Relaxed structures: CdNi on amorphous HfSiO4

The learned potential PET-MAD made the oxide and the electrode by melting and quenching. DFT then relaxed the atoms toward forces of 0.1 eV/Å.

A periodic stack of oxide and electrode (Cd38Hf19Ni37O76Si19), relaxed in r2SCAN:
189
Lattice="10.5 0 0 0 10.5 0 0 0 27.1285" pbc="T T T"
O 4.991 3.625 0.206
O 6.988 5.214 0.17
Si 6.166 6.633 0.199
O 2.991 8.21 0.22
Si 3.404 3.974 0.272
Si 2.606 9.785 0.28
Si 6.609 3.645 0.351
O 2.94 5.53 0.498
O 7.129 7.821 0.665
O 10.289 5.926 0.844
O 6.431 0.066 0.92
Si 10.043 10.138 0.937
O 3.684 0.149 1.122
O 1.212 10.124 1.139
Si 3.396 6.945 1.218
O 4.992 6.689 1.332
O 2.905 3.178 1.613
O 7.306 3.116 1.699
O 9.33 8.958 1.727
O 9.806 1.018 1.756
Si 5.102 0.235 1.901
Hf 7.41 8.983 2.232
O 0.152 3.172 2.298
Hf 0.081 5.144 2.621
O 2.701 7.294 2.607
O 5.124 1.531 2.817
O 5.3 9.41 2.846
Hf 1.081 1.246 2.903
Hf 8.715 2.452 2.868
Si 2.999 3.669 3.164
O 7.89 0.353 3.359
O 1.984 4.9 3.355
O 4.434 3.938 3.834
O 9 4.402 3.752
O 7.152 7.866 3.841
O 2.554 2.274 3.925
O 1.31 10.099 3.922
O 0.216 6.663 3.987
O 10.245 1.697 4.372
O 4.641 6.789 4.47
Hf 2.513 6.762 4.582
Hf 4.608 1.847 4.725
O 7.611 2.454 4.709
Si 7.541 0.8 4.883
Hf 4.989 8.891 4.874
O 6.053 0.344 5.245
O 3.632 0.184 5.27
Si 7.339 7.351 5.382
Si 10.221 6.962 5.521
O 7.056 5.727 5.555
Hf 8.553 4.235 5.73
Hf 4.856 5.095 5.668
O 8.852 7.773 5.745
O 3.284 8.327 5.706
Hf 1.871 9.787 5.736
O 2.945 5.319 5.825
O 8.657 0.401 5.985
Si 9.993 1.365 5.984
O 0.98 7.864 5.967
O 5.205 3.12 6.118
O 9.972 5.504 6.168
O 6.284 8.23 6.222
O 9.617 2.788 6.64
O 0.722 0.612 6.664
Cd 5.415 2.529 8.395
Cd 4.921 5.675 8.72
Cd 5.489 9.673 8.763
Cd 7.777 5.619 8.945
Cd 9.755 3.454 8.981
Cd 7.773 0.868 9.246
Cd 3.188 0.853 9.426
Cd 8.775 8.236 9.447
Cd 2.582 3.942 9.62
Ni 7.262 3.341 10.045
Ni 6.287 7.614 10.181
Ni 1.046 2.001 10.446
Cd 0.81 6.919 10.47
Ni 9.178 2.059 11.044
Cd 10.274 10.099 11.035
Ni 7.366 9.647 11.18
Ni 6.421 5.581 11.296
Cd 3.807 6.386 11.318
Cd 4.956 3.445 11.401
Cd 4.577 9.328 11.47
Ni 6.723 1.551 11.6
Ni 2.28 0.405 11.807
Cd 0.291 4.128 11.769
Cd 8.825 6.592 12.054
Ni 2.565 2.663 12.263
Ni 4.476 1.145 12.542
Cd 7.971 3.852 12.554
Ni 6.345 7.638 12.585
Ni 0.402 1.646 12.731
Cd 1.934 8.586 12.72
Ni 8.53 0.713 12.821
Ni 1.474 6.054 12.908
Ni 8.269 8.831 13.317
Ni 6.343 10.264 13.261
Cd 3.559 4.643 13.709
Ni 6.062 5.461 13.7
Ni 10.32 10.044 13.734
Cd 4.147 7.284 14.137
Ni 1.891 0.408 14.229
Cd 6.511 2.162 14.249
Ni 1.293 3.51 14.2
Ni 9.918 5.037 14.2
Ni 4.113 9.913 14.235
Ni 7.942 6.714 14.506
Cd 10.334 7.62 14.574
Cd 3.699 2.079 14.774
Cd 9.485 2.265 14.839
Ni 6.341 8.564 14.858
Ni 8.173 10.403 15.037
Ni 7.652 4.399 15.162
Ni 1.63 5.846 15.221
Ni 2.166 8.522 15.351
Ni 5.203 4.048 15.701
Ni 1.457 1.96 16.133
Cd 5.884 0.23 16.289
Ni 2.752 4.017 16.316
Ni 0.316 4.074 16.274
Cd 0.166 10.151 16.307
Ni 2.986 0.078 16.381
Cd 6.121 6.382 16.374
Ni 4.399 8.632 16.378
Ni 3.467 6.431 16.618
Cd 9.104 5.859 16.816
Cd 8.138 8.583 16.874
Ni 4.352 2.167 17.261
Cd 7.038 2.915 17.258
Cd 9.819 2.186 17.779
Cd 1.331 5.779 17.929
Cd 2.176 8.628 17.994
Cd 4.449 4.576 18.253
Ni 4.331 10.228 18.355
Cd 2.234 1.418 18.605
Cd 4.709 7.534 18.796
Cd 6.707 9.618 19.225
Cd 5.298 1.833 19.588
O 9.21 4.128 20.113
O 9.056 6.831 20.658
O 1.816 2.422 20.804
O 9.941 1.186 20.899
Si 8.458 5.307 20.918
O 6.873 5.187 21.078
Hf 10.433 3.063 21.268
O 7.584 0.365 21.829
O 3.776 3.835 21.823
O 5.987 2.444 22.024
Si 9.077 0.852 22.214
Si 2.632 2.798 22.171
Si 9.718 6.889 22.172
Hf 5.59 4.432 22.41
O 9.307 5.26 22.416
O 0.79 7.113 22.378
Si 6.366 1.032 22.694
O 9.088 2.459 22.797
O 5.168 10.489 22.846
O 1.301 3.603 22.87
O 8.879 7.897 23.099
O 2.988 1.677 23.293
O 9.716 10.435 23.334
O 4.472 5.718 23.585
O 6.393 7.465 23.606
O 1.807 9.559 23.605
O 6.86 4.312 23.952
Hf 1.812 7.544 24.014
Hf 3.631 10.405 24.099
O 7.091 1.395 24.162
O 3.828 8.142 24.244
Si 5.031 7.009 24.349
Si 7.79 7.903 24.308
Hf 8.219 3.192 24.566
Hf 1.115 3.617 24.893
Hf 0.354 10.35 24.917
O 1.302 5.763 24.97
O 7.507 9.309 25.045
O 0.271 1.852 25.051
O 9.729 4.327 25.401
O 8.354 6.846 25.393
O 0.438 8.137 25.363
O 4.952 0.218 25.596
O 5.389 6.825 25.918
O 2.307 10.373 25.938
Hf 6.787 0.37 25.961
O 2.637 3.412 26.116
Hf 10.115 6.311 26.063
O 7.255 2.612 26.343
O 9.584 10.316 26.547

A periodic stack of oxide and electrode (Cd38Hf19Ni37O76Si19), relaxed in r2SCAN:
189
Lattice="10.5 0 0 0 10.5 0 0 0 27.0105" pbc="T T T"
O 5.11 9.922 0.041
Si 5.461 5.064 0.06
Si 10.243 6.131 0.089
Si 2.797 6.606 0.07
O 9.776 7.691 0.41
O 10.132 0.021 0.486
Hf 6.994 2.676 0.559
O 6.367 6.248 0.596
O 7.301 0.761 0.979
O 2.905 7.977 0.962
O 5.119 3.88 1.13
O 7.146 8.67 1.117
Si 6.296 10.047 1.173
Hf 3.358 10.144 1.348
O 3.077 5.608 1.534
O 9.985 5.524 1.6
O 3.562 1.522 1.752
O 1.258 3.399 1.782
Si 6.613 7.271 1.803
Si 10.329 0.225 2.08
Hf 3.167 3.428 2.059
O 7.733 3.622 2.267
O 1.444 0.017 2.496
O 5.397 10.181 2.498
Hf 9.63 7.484 2.644
O 5.238 7.562 2.591
O 9.829 1.64 2.667
Hf 10.037 3.631 2.652
O 7.809 6.832 2.75
O 9.611 9.433 2.751
Hf 3.181 7.021 2.961
O 3.3 9.047 3.286
O 1.18 7.196 3.51
Si 6.91 3.798 3.692
O 5.919 5.102 3.69
O 6.045 2.459 3.99
O 3.185 3.608 3.991
Hf 5.303 9.113 4.249
O 0.218 4.389 4.324
Hf 2.181 10.344 4.481
O 3.982 6.48 4.711
O 9.533 7.556 4.717
O 8.067 4.038 4.778
Si 5.55 6.035 5
O 1.875 1.638 5.122
Si 0.605 7.511 5.062
O 6.253 7.513 5.122
O 6.691 10.219 5.066
O 4.084 10.466 5.194
Si 2.783 2.958 5.442
O 1.258 8.928 5.531
Hf 5.72 1.432 5.649
Si 0.502 4.721 5.897
O 0.937 6.31 6.065
O 4.125 2.602 6.286
O 1.857 3.941 6.342
O 6.028 5.185 6.296
Cd 7.984 8.544 6.276
O 7.066 2.319 6.753
Hf 7.744 4.131 6.785
O 9.74 4.418 6.844
Cd 2.107 8.731 8.092
Cd 4.615 7.625 8.345
Cd 4.71 3.969 8.433
Cd 9.683 8.647 8.497
Cd 6.005 10.124 8.563
Cd 7.543 6.777 8.78
Cd 8.82 2.298 9.443
Ni 7.132 4.302 9.698
Cd 0.604 0.315 9.967
Cd 9.745 5.128 10.018
Ni 5.37 5.889 10.036
Cd 2.743 6.208 10.212
Ni 1.012 8.322 10.401
Cd 6.089 1.835 10.518
Cd 2.868 2.287 10.549
Ni 6.198 8.254 10.541
Cd 3.705 9.601 10.725
Ni 9.176 7.643 10.837
Cd 8.178 10.138 10.786
Ni 1.467 4.271 11.371
Ni 7.248 6.226 11.378
Ni 0.631 6.419 11.811
Cd 0.017 2.237 11.99
Cd 4.992 4.1 12.15
Ni 5.993 10.081 12.187
Cd 8.14 3.966 12.259
Cd 4.757 7.095 12.342
Ni 2.001 0.307 12.399
Ni 4.301 1.329 12.472
Ni 2.249 8.028 12.5
Ni 7.592 8.244 12.606
Cd 10.313 9.028 12.793
Ni 9.107 6.383 12.901
Ni 2.544 5.555 13.042
Ni 6.652 1.939 13.108
Ni 2.48 2.964 13.19
Ni 3.89 9.55 13.312
Ni 0.212 4.462 13.385
Ni 6.86 6.153 13.754
Cd 8.098 10.457 14.028
Ni 5.844 8.52 14.267
Ni 5.414 0.352 14.432
Ni 8.811 2.604 14.362
Ni 4.753 2.67 14.44
Cd 0.526 1.23 14.501
Ni 6.785 3.885 14.532
Ni 1.855 9.398 14.475
Ni 3.076 0.959 14.593
Cd 0.718 6.764 14.613
Ni 3.375 7.547 14.596
Ni 8.807 5.095 14.834
Cd 4.542 5.339 14.829
Cd 8.317 7.704 15.239
Ni 6.854 1.733 15.646
Ni 10.302 9.382 15.638
Ni 3.916 9.449 15.835
Cd 2.803 3.353 16.012
Cd 0.128 3.774 16.038
Ni 6.864 5.611 16.203
Ni 5.294 7.456 16.304
Ni 1.949 8.083 16.51
Ni 8.076 3.501 16.556
Ni 5.58 3.579 16.554
Cd 6.549 9.773 16.655
Cd 9.108 0.988 16.795
Cd 4.495 1.258 16.881
Cd 1.765 0.112 16.988
Cd 1.767 5.737 17.612
Cd 10.187 8.026 17.816
Cd 9.045 5.357 17.977
Cd 4.701 5.489 17.956
Cd 7.171 7.473 18.18
Cd 3.877 8.431 18.331
Cd 6.873 2.511 18.55
O 4.706 9.859 20.03
O 2.704 1.23 20.216
O 5.386 2.043 20.215
Si 4.263 0.879 20.32
O 3.805 7.65 20.635
O 2.617 5.287 21.535
O 7.825 2.149 21.607
O 5.285 5.727 21.612
Si 3.788 6.372 21.568
O 0.114 1.176 21.881
O 4.396 0.697 22.031
Hf 1.976 1.113 22.132
Hf 4.479 9.074 22.065
Hf 5.997 2.038 22.271
O 2.384 9.551 22.517
O 6.357 8.552 22.646
O 8.782 9.658 22.702
O 2.295 2.994 22.752
O 7.602 5 22.834
Hf 8.934 1.135 22.897
Si 2.051 4.556 22.901
Si 6.055 5.255 22.963
O 3.634 7.199 23.039
O 5.421 3.74 23.193
O 0.577 5.124 23.188
Si 7.811 8.598 23.432
O 6.909 0.822 23.562
O 8.63 7.225 23.71
Hf 9.254 5.314 23.927
O 3.095 4.976 24.15
O 9.29 3.086 24.182
O 4.35 9.546 24.229
O 1.914 0.837 24.279
O 5.502 6.115 24.253
Si 3.891 6.379 24.523
Hf 2.287 9.306 24.512
Hf 4.73 3.057 25.043
O 0.433 8.859 25.048
O 7.521 9.169 25.034
Hf 5.801 0.069 25.055
O 9.261 0.753 25.063
O 3.008 7.455 25.441
Si 9.615 2.275 25.565
Si 2.002 1.477 25.786
O 9.428 5.49 25.886
O 3.123 2.59 26.032
O 6.315 4.194 26.004
O 5.808 1.772 26.143
O 0.644 2.282 26.07
Hf 9.419 9.367 26.084
O 4.12 5.728 26.346
O 2.399 0.045 26.527
O 1.316 6.067 26.727
O 8.752 2.837 26.799

A periodic stack of oxide and electrode (Cd38Hf19Ni37O76Si19), relaxed in r2SCAN:
189
Lattice="10.5 0 0 0 10.5 0 0 0 27.5532" pbc="T T T"
O 9.831 8.808 0.02
O 3.273 10.067 0.044
O 8.718 4.029 0.056
Hf 1.176 9.463 0.073
O 1.221 3.547 0.273
Si 8.272 8.97 0.328
O 7.841 0.051 0.428
O 5.118 8.065 0.628
O 3.752 2.028 0.734
O 0.791 0.716 0.764
Hf 6.992 4.471 0.889
Hf 10.085 4.88 1.1
O 6.712 2.373 1.373
O 2.167 8.149 1.536
Si 7.079 0.777 1.63
Hf 1.648 2.194 1.682
O 7.958 8.291 1.753
Hf 4.13 9.156 1.887
O 5.561 0.249 2.014
O 8.261 5.442 2.094
O 10.49 6.796 2.308
O 5.452 4.46 2.431
Hf 4.849 2.484 2.459
O 10.489 3.331 2.457
O 2.867 0.182 2.645
Si 1.163 7.816 2.795
O 2.998 3.221 2.865
O 8.018 0.697 2.958
Hf 8.561 7.154 3.227
O 0.625 9.348 3.159
O 4.184 8.037 3.55
O 1.228 1.525 3.825
Si 1.706 10.449 3.77
O 6.744 6.942 4.049
Hf 5.001 5.813 4.176
O 1.738 7.215 4.185
O 4.747 1.936 4.331
Hf 9.973 2.689 4.314
Si 8.277 0.005 4.422
O 8.473 8.882 4.395
O 8.206 3.464 4.51
Hf 2.807 3.085 4.915
O 3.159 5.039 4.935
O 9.462 0.889 5.038
O 9.584 6.275 4.967
O 5.872 4.471 5.207
O 2.248 9.956 5.171
O 0.851 3.773 5.311
O 6.905 10.462 5.297
Hf 3.343 8.298 5.535
Hf 6.575 8.346 5.62
Hf 1.173 5.907 5.735
Si 7.211 3.776 5.758
O 4.988 7.05 5.812
O 4.838 9.559 6.138
Hf 5.258 1.099 6.178
O 3.543 2.157 6.47
O 6.781 2.416 6.499
Si 8.887 6.176 6.497
O 8.032 4.809 6.708
O 2.292 7.133 6.726
O 7.896 7.434 6.762
O 10.292 6.057 7.304
Ni 3.989 2.24 8.326
Cd 1.251 2.703 8.64
Cd 2.173 10.457 8.915
Cd 6.916 2.258 8.963
Cd 9.549 0.36 9.094
Cd 3.094 4.786 9.155
Cd 5.083 10.498 9.266
Cd 2.959 7.763 9.627
Cd 0.098 5.959 9.729
Cd 6.046 7.883 9.907
Ni 5.137 3.599 10.198
Cd 9.287 2.996 10.348
Ni 3.206 2.183 10.495
Cd 7.318 5.101 10.629
Ni 0.858 1.253 10.872
Ni 4.694 5.924 10.936
Ni 1.281 3.753 11.032
Cd 0.58 8.937 11.212
Ni 2.003 6.1 11.479
Cd 8.63 7.532 11.729
Ni 3.486 4.094 11.82
Cd 3.221 10.464 11.767
Ni 4.172 8.086 11.924
Cd 5.601 1.852 12.044
Ni 9.87 4.902 12.046
Cd 8.771 0.584 12.094
Cd 6.315 9.566 12.346
Ni 5.799 4.409 12.617
Ni 6.172 6.89 12.624
Ni 2.34 2.244 12.697
Ni 10.478 2.624 12.773
Ni 7.988 3.161 12.776
Ni 0.875 0.387 13.116
Ni 7.907 5.481 13.325
Ni 1.587 4.457 13.394
Cd 3.696 6.08 13.466
Ni 9.755 9.172 13.635
Cd 0.125 6.709 13.743
Cd 2.264 8.583 13.757
Ni 4.172 3.2 13.941
Ni 7.835 7.711 14.292
Cd 3.673 0.672 14.598
Cd 9.546 4.164 14.699
Ni 7.431 10.027 14.667
Cd 9.33 1.267 14.793
Cd 5.236 8.34 14.769
Cd 6.415 2.057 14.933
Cd 5.987 5.271 15.089
Cd 1.506 2.552 15.249
Ni 1.057 10.313 15.398
Ni 3.212 4.572 15.488
Ni 3.297 6.865 15.955
Ni 0.993 7.928 15.965
Ni 9.482 9.314 15.966
Ni 4.122 2.621 16.349
Ni 3.091 9.245 16.27
Cd 8.989 6.649 16.412
Cd 1.088 5.403 16.524
Ni 5.416 10.375 16.497
Ni 7.237 8.621 16.6
Ni 7.793 0.497 16.843
Ni 2.425 0.999 17.054
Ni 10.354 0.943 17.19
Ni 4.895 8.095 17.413
Cd 9.713 3.465 17.515
Cd 4.535 5.038 17.692
Ni 1.14 9.547 17.684
Cd 5.915 2.002 18.035
Cd 2.443 7.438 18.33
Cd 6.816 6.832 18.447
Cd 9.19 9.064 18.485
Ni 6.545 9.776 18.629
Cd 3.833 10.113 18.718
Cd 8.641 1.413 19.114
Cd 1.186 0.978 19.478
O 10.283 5.169 20.423
O 6.735 9.758 20.721
O 2.293 3.831 20.819
O 7.844 4.282 20.777
O 7.968 6.927 20.822
Si 8.82 5.543 21.082
O 4.658 0.999 21.28
O 5.311 3.82 21.376
Si 1.022 4.661 21.4
O 7.15 1.863 21.511
Si 6.187 0.541 21.562
Si 6.853 3.457 21.745
Hf 3.752 2.763 21.764
O 1.561 6.008 22.13
Hf 7.043 8.247 22.087
O 0.358 3.671 22.529
O 9.119 5.598 22.654
O 5.398 7.53 22.882
O 1.273 8.545 22.883
O 6.425 10.309 23.061
O 7.157 3.84 23.292
Si 1.485 7.025 23.371
O 2.759 3.512 23.535
O 8.376 7.951 23.509
O 4.873 2.244 23.601
O 1.098 1.472 23.711
Si 1.162 3.073 23.785
Si 9.073 6.542 23.944
O 3.67 9.974 23.996
Hf 1.74 10.118 23.951
O 2.985 6.895 24.087
Si 4.611 6.924 24.166
O 5.217 5.353 24.254
O 0.168 6.685 24.339
Hf 5.172 0.515 24.498
Si 6.769 4.674 24.618
O 7.967 5.741 24.917
Hf 4.155 3.548 25.124
O 0.723 3.73 25.197
O 5.111 7.608 25.548
O 1.28 9.579 25.697
O 3.451 1.732 25.768
O 6.152 3.672 25.75
O 2.955 4.684 26.184
O 5.457 0.516 26.49
Si 1.379 4.497 26.488
O 7.341 8.274 26.741
Si 5.952 7.45 26.953
Si 4 0.921 27.097
O 0.532 5.738 27.076
O 6.253 5.906 27.323
